Relaxed structures: Im-3m K(100) on Pnma SrHfO3(010)

5 cells of K(100) on 4 of SrHfO3(010), with [012] along [001]; the film is strained by −2.5% and −2.8% in the plane and +4.5% along its normal. The learned potential PET-MAD placed the film on the substrate, for up to three pairs of terminations. DFT then relaxed up to 6 Å on each side of the interface, with the rest of the substrate held and the rest of the film rigid, and the same atoms of each slab alone.

The interface (Hf40K25O120Sr40), relaxed in r2SCAN+rVV10:
225
Lattice="11.5228 0 0 0 11.558 0 0 0 46.08" pbc="T T F"
O 3.241 2.734 6.89
O 9.003 2.734 6.89
O 5.402 5.622 6.89
O 11.163 5.622 6.89
O 3.241 8.513 6.89
O 9.003 8.513 6.89
O 5.402 11.401 6.89
O 11.163 11.401 6.89
Sr 2.999 0.218 7.03
Sr 8.76 0.218 7.03
Sr 5.648 3.11 7.034
Sr 11.41 3.11 7.034
Sr 2.999 5.997 7.03
Sr 8.76 5.997 7.03
Sr 5.648 8.889 7.034
Sr 11.41 8.889 7.034
O 1.177 1.712 8.652
O 6.939 1.712 8.652
O 1.706 4.602 8.653
O 7.468 4.602 8.653
O 1.177 7.491 8.652
O 6.939 7.491 8.652
O 1.706 10.381 8.653
O 7.468 10.381 8.653
Hf 0.015 0.022 8.886
Hf 5.776 0.022 8.886
Hf 2.866 2.91 8.886
Hf 8.627 2.91 8.886
Hf 0.015 5.801 8.886
Hf 5.776 5.801 8.886
Hf 2.866 8.689 8.886
Hf 8.627 8.689 8.886
O 4.068 1.192 9.173
O 9.83 1.192 9.173
O 4.577 4.08 9.174
O 10.339 4.08 9.174
O 4.068 6.971 9.173
O 9.83 6.971 9.173
O 4.577 9.859 9.174
O 10.339 9.859 9.174
O 0.386 0.096 10.969
O 6.148 0.096 10.969
Sr 5.743 2.741 10.985
Sr 11.504 2.741 10.985
O 2.497 2.986 10.969
O 8.259 2.986 10.969
Sr 2.902 5.629 10.984
Sr 8.663 5.629 10.984
O 0.386 5.875 10.969
O 6.148 5.875 10.969
Sr 5.743 8.52 10.985
Sr 11.504 8.52 10.985
O 2.497 8.765 10.969
O 8.259 8.765 10.969
Sr 2.902 11.408 10.984
Sr 8.663 11.408 10.984
O 4.139 1.263 12.709
O 9.901 1.263 12.709
O 4.503 4.152 12.709
O 10.264 4.152 12.709
O 4.139 7.042 12.709
O 9.901 7.042 12.709
O 4.503 9.931 12.709
O 10.264 9.931 12.709
Hf 0 0 13
Hf 5.761 0 13
Hf 2.881 2.889 13
Hf 8.642 2.889 13
Hf 0 5.779 13
Hf 5.761 5.779 13
Hf 2.881 8.668 13
Hf 8.642 8.668 13
O 1.258 1.627 13.291
O 7.02 1.627 13.291
O 1.622 4.516 13.291
O 7.384 4.516 13.291
O 1.258 7.406 13.291
O 7.02 7.406 13.291
O 1.622 10.295 13.291
O 7.384 10.295 13.291
Sr 2.851 0.141 15.037
Sr 8.612 0.141 15.037
O 3.273 2.81 15.037
O 9.035 2.81 15.037
Sr 0.03 3.031 15.037
Sr 5.791 3.031 15.037
O 5.369 5.7 15.037
O 11.13 5.7 15.037
Sr 2.851 5.92 15.037
Sr 8.612 5.92 15.037
O 3.273 8.589 15.037
O 9.035 8.589 15.037
Sr 0.03 8.81 15.037
Sr 5.791 8.81 15.037
O 5.369 11.479 15.037
O 11.13 11.479 15.037
O 1.258 1.627 16.782
O 7.02 1.627 16.782
O 1.622 4.516 16.782
O 7.384 4.516 16.782
O 1.258 7.406 16.782
O 7.02 7.406 16.782
O 1.622 10.295 16.782
O 7.384 10.295 16.782
Hf 0 0 17.073
Hf 5.761 0 17.073
Hf 2.881 2.889 17.073
Hf 8.642 2.889 17.073
Hf 0 5.779 17.073
Hf 5.761 5.779 17.073
Hf 2.881 8.668 17.073
Hf 8.642 8.668 17.073
O 4.139 1.263 17.364
O 9.901 1.263 17.364
O 4.503 4.152 17.364
O 10.264 4.152 17.364
O 4.139 7.042 17.364
O 9.901 7.042 17.364
O 4.503 9.931 17.364
O 10.264 9.931 17.364
O 0.393 0.079 19.11
O 6.154 0.079 19.11
Sr 5.731 2.748 19.11
Sr 11.493 2.748 19.11
O 2.488 2.969 19.11
O 8.249 2.969 19.11
Sr 2.91 5.638 19.11
Sr 8.672 5.638 19.11
O 0.393 5.858 19.11
O 6.154 5.858 19.11
Sr 5.731 8.527 19.11
Sr 11.493 8.527 19.11
O 2.488 8.748 19.11
O 8.249 8.748 19.11
Sr 2.91 11.417 19.11
Sr 8.672 11.417 19.11
O 4.15 1.274 20.842
O 10.255 4.162 20.827
O 4.143 7.05 20.832
O 9.901 1.263 20.878
O 4.493 4.153 20.855
O 9.902 7.034 20.854
O 4.498 9.928 20.875
O 10.254 9.937 20.858
Hf 2.87 2.875 21.128
Hf 8.638 2.887 21.124
Hf 0.003 5.763 21.134
Hf 5.756 5.77 21.117
Hf 2.867 8.648 21.133
Hf 8.638 8.653 21.129
Hf 0.015 11.543 21.13
Hf 5.766 11.549 21.128
O 1.254 1.627 21.436
O 7.036 1.619 21.449
O 7.366 4.509 21.44
O 7.021 7.396 21.443
O 1.626 10.291 21.446
O 7.378 10.283 21.446
O 1.616 4.511 21.463
O 1.247 7.4 21.456
Sr 8.63 0.084 23.202
O 3.243 2.843 23.193
O 9.06 2.943 23.178
Sr 5.782 2.968 23.234
O 11.118 5.701 23.216
O 5.349 5.764 23.169
Sr 8.583 5.868 23.221
O 3.24 8.592 23.195
O 9.053 8.573 23.179
Sr 5.781 8.75 23.229
O 11.162 11.511 23.185
O 5.354 11.552 23.168
Sr 2.843 0.053 23.286
Sr 0.063 2.945 23.271
Sr 2.808 5.841 23.31
Sr 0.049 8.754 23.282
O 7.183 1.493 24.782
O 7.243 10.165 24.759
O 1.414 1.474 24.913
O 7.226 4.399 24.906
O 7.166 7.256 24.906
O 1.472 10.146 24.947
O 1.434 4.349 25.035
O 1.372 7.263 24.976
Hf 5.775 0.024 25.104
Hf 8.646 2.901 25.105
Hf 5.703 5.807 25.105
Hf 8.642 8.721 25.12
Hf 11.476 0.019 25.151
Hf 2.942 2.873 25.156
Hf 11.441 5.796 25.177
Hf 2.939 8.69 25.162
O 4.289 1.385 25.433
O 10.086 1.479 25.369
O 4.314 4.335 25.382
O 4.226 7.148 25.441
O 4.359 10.109 25.364
O 10.142 10.058 25.384
O 10.009 7.207 25.521
O 10.048 4.333 25.589
K 8.497 5.835 27.307
K 11.332 2.83 27.413
K 2.994 5.683 27.39
K 11.381 8.751 27.464
K 3.322 11.508 27.547
K 7.769 10.278 29.605
K 5.852 3.111 29.875
K 3.57 8.066 30.566
K 1.012 0.825 30.794
K 10.656 5.632 30.769
K 9.258 2.111 33.213
K 2.345 4.422 33.213
K 6.954 6.734 33.213
K 0.04 9.046 33.213
K 4.649 11.357 33.213
K 1.203 0.951 35.947
K 5.812 3.263 35.947
K 10.421 5.575 35.947
K 3.508 7.886 35.947
K 8.117 10.198 35.947
K 9.288 2.106 38.811
K 2.374 4.418 38.811
K 6.984 6.729 38.811
K 0.07 9.041 38.811
K 4.679 11.353 38.811

The strained slab of Im-3m K(100) alone (K25), relaxed in r2SCAN+rVV10:
25
Lattice="11.5228 0 0 0 11.558 0 0 0 25.6" pbc="T T F"
K 9.149 1.994 7.207
K 2.227 4.309 7.219
K 6.837 6.614 7.219
K 11.429 8.886 7.219
K 4.534 11.257 7.193
K 1.063 0.826 10.075
K 5.671 3.151 10.077
K 10.275 5.449 10.084
K 3.359 7.785 10.077
K 7.963 10.101 10.076
K 9.114 2 12.809
K 2.2 4.311 12.809
K 6.809 6.623 12.809
K 11.418 8.934 12.809
K 4.505 11.246 12.809
K 1.059 0.84 15.543
K 5.668 3.152 15.543
K 10.277 5.463 15.543
K 3.363 7.775 15.543
K 7.972 10.087 15.543
K 9.144 1.995 18.407
K 2.23 4.307 18.407
K 6.839 6.618 18.407
K 11.448 8.93 18.407
K 4.535 11.242 18.407

The interface (Hf40K25O120Sr40), relaxed in r2SCAN+rVV10:
225
Lattice="11.5228 0 0 0 11.558 0 0 0 46.08" pbc="T T F"
O 4.234 1.351 6.703
O 9.995 1.351 6.703
O 4.414 4.239 6.696
O 10.175 4.239 6.696
O 4.234 7.13 6.703
O 9.995 7.13 6.703
O 4.414 10.018 6.696
O 10.175 10.018 6.696
Hf 5.706 0.008 6.952
Hf 11.467 0.008 6.952
Hf 2.937 2.899 6.952
Hf 8.699 2.899 6.952
Hf 5.706 5.787 6.952
Hf 11.467 5.787 6.952
Hf 2.937 8.678 6.952
Hf 8.699 8.678 6.952
O 1.383 1.493 7.133
O 7.144 1.493 7.133
O 1.503 4.384 7.134
O 7.264 4.384 7.134
O 1.383 7.272 7.133
O 7.144 7.272 7.133
O 1.503 10.163 7.134
O 7.264 10.163 7.134
Sr 2.836 0.076 8.765
Sr 8.598 0.076 8.765
Sr 0.044 2.965 8.762
Sr 5.805 2.965 8.762
Sr 2.836 5.855 8.765
Sr 8.598 5.855 8.765
Sr 0.044 8.744 8.762
Sr 5.805 8.744 8.762
O 3.25 2.837 8.891
O 9.012 2.837 8.891
O 5.396 5.722 8.89
O 11.158 5.722 8.89
O 3.25 8.616 8.891
O 9.012 8.616 8.891
O 5.396 11.501 8.89
O 11.158 11.501 8.89
O 1.238 1.646 10.632
O 7 1.646 10.632
O 1.643 4.537 10.635
O 7.405 4.537 10.635
O 1.238 7.425 10.632
O 7 7.425 10.632
O 1.643 10.316 10.635
O 7.405 10.316 10.635
Hf 2.87 2.878 10.937
Hf 8.631 2.878 10.937
Hf 0.008 5.767 10.937
Hf 5.769 5.767 10.937
Hf 2.87 8.657 10.937
Hf 8.631 8.657 10.937
Hf 0.008 11.546 10.937
Hf 5.769 11.546 10.937
O 4.139 1.263 11.215
O 9.901 1.263 11.215
O 4.503 4.152 11.215
O 10.264 4.152 11.215
O 4.139 7.042 11.215
O 9.901 7.042 11.215
O 4.503 9.931 11.215
O 10.264 9.931 11.215
O 0.393 0.079 12.96
O 6.154 0.079 12.96
Sr 5.731 2.748 12.96
Sr 11.493 2.748 12.96
O 2.488 2.969 12.96
O 8.249 2.969 12.96
Sr 2.91 5.638 12.96
Sr 8.672 5.638 12.96
O 0.393 5.858 12.96
O 6.154 5.858 12.96
Sr 5.731 8.527 12.96
Sr 11.493 8.527 12.96
O 2.488 8.748 12.96
O 8.249 8.748 12.96
Sr 2.91 11.417 12.96
Sr 8.672 11.417 12.96
O 4.139 1.263 14.705
O 9.901 1.263 14.705
O 4.503 4.152 14.705
O 10.264 4.152 14.705
O 4.139 7.042 14.705
O 9.901 7.042 14.705
O 4.503 9.931 14.705
O 10.264 9.931 14.705
Hf 0 0 14.997
Hf 5.761 0 14.997
Hf 2.881 2.889 14.997
Hf 8.642 2.889 14.997
Hf 0 5.779 14.997
Hf 5.761 5.779 14.997
Hf 2.881 8.668 14.997
Hf 8.642 8.668 14.997
O 1.258 1.627 15.288
O 7.02 1.627 15.288
O 1.622 4.516 15.288
O 7.384 4.516 15.288
O 1.258 7.406 15.288
O 7.02 7.406 15.288
O 1.622 10.295 15.288
O 7.384 10.295 15.288
Sr 2.851 0.141 17.033
Sr 8.612 0.141 17.033
O 3.273 2.81 17.033
O 9.035 2.81 17.033
Sr 0.03 3.031 17.033
Sr 5.791 3.031 17.033
O 5.369 5.7 17.033
O 11.13 5.7 17.033
Sr 2.851 5.92 17.033
Sr 8.612 5.92 17.033
O 3.273 8.589 17.033
O 9.035 8.589 17.033
Sr 0.03 8.81 17.033
Sr 5.791 8.81 17.033
O 5.369 11.479 17.033
O 11.13 11.479 17.033
O 1.258 1.627 18.779
O 7.02 1.627 18.779
O 1.622 4.516 18.779
O 7.384 4.516 18.779
O 1.258 7.406 18.779
O 7.02 7.406 18.779
O 1.622 10.295 18.779
O 7.384 10.295 18.779
Hf 0 0 19.07
Hf 5.761 0 19.07
Hf 2.881 2.889 19.07
Hf 8.642 2.889 19.07
Hf 0 5.779 19.07
Hf 5.761 5.779 19.07
Hf 2.881 8.668 19.07
Hf 8.642 8.668 19.07
O 4.139 1.263 19.361
O 9.901 1.263 19.361
O 4.503 4.152 19.361
O 10.264 4.152 19.361
O 4.139 7.042 19.361
O 9.901 7.042 19.361
O 4.503 9.931 19.361
O 10.264 9.931 19.361
O 0.395 0.111 21.08
O 6.131 0.098 21.129
Sr 5.733 2.737 21.1
Sr 11.505 2.752 21.081
O 2.522 2.97 21.108
O 8.249 2.981 21.128
Sr 2.912 5.629 21.09
Sr 8.655 5.623 21.091
O 0.391 5.846 21.082
O 6.136 5.858 21.132
Sr 5.755 8.512 21.084
Sr 11.495 8.515 21.074
O 2.486 8.754 21.076
O 8.261 8.755 21.121
Sr 2.911 11.424 21.083
Sr 8.65 11.402 21.087
O 4.072 1.212 22.942
O 9.821 1.196 22.884
O 4.58 4.08 22.936
O 10.311 4.095 22.902
O 4.096 7.001 22.899
O 9.835 6.973 22.873
O 4.576 9.866 22.861
O 10.319 9.887 22.86
Hf 0.005 0.029 23.129
Hf 0.015 5.802 23.139
Hf 2.875 8.701 23.116
Hf 5.761 0.013 23.223
Hf 2.864 2.917 23.178
Hf 8.623 2.898 23.212
Hf 5.774 5.798 23.226
Hf 8.653 8.684 23.208
O 1.718 4.617 23.346
O 1.186 7.493 23.321
O 1.701 10.39 23.308
O 1.172 1.726 23.358
O 6.941 1.694 23.479
O 7.444 4.58 23.499
O 6.977 7.468 23.473
O 7.444 10.355 23.47
Sr 8.831 0.149 25.034
Sr 2.841 0.173 25.026
Sr 11.485 3.114 25.011
Sr 2.859 6.063 25.032
Sr 5.571 8.832 25.021
Sr 0.077 8.905 25.009
Sr 5.601 3.086 25.066
O 11.269 5.647 25.135
Sr 8.85 5.97 25.052
O 3.114 8.586 25.128
O 11.262 11.399 25.127
O 9.071 2.719 25.215
O 3.103 2.782 25.232
O 5.314 5.699 25.229
O 9.153 8.546 25.197
O 5.287 11.375 25.212
K 9.277 8.794 27.821
K 8.88 2.686 27.886
K 2.598 3.199 27.856
K 5.768 6.048 27.86
K 5.343 11.374 27.872
K 2.654 7.808 30.343
K 0.53 0.44 30.547
K 10.062 5.466 30.776
K 5.408 3.009 31.078
K 7.466 9.942 31.223
K 8.707 1.864 33.625
K 1.793 4.176 33.625
K 6.402 6.487 33.625
K 11.011 8.799 33.625
K 4.098 11.11 33.625
K 0.652 0.705 36.359
K 5.261 3.016 36.359
K 9.87 5.328 36.359
K 2.956 7.639 36.359
K 7.565 9.951 36.359
K 8.737 1.859 39.222
K 1.823 4.171 39.222
K 6.432 6.483 39.222
K 11.041 8.794 39.222
K 4.128 11.106 39.222
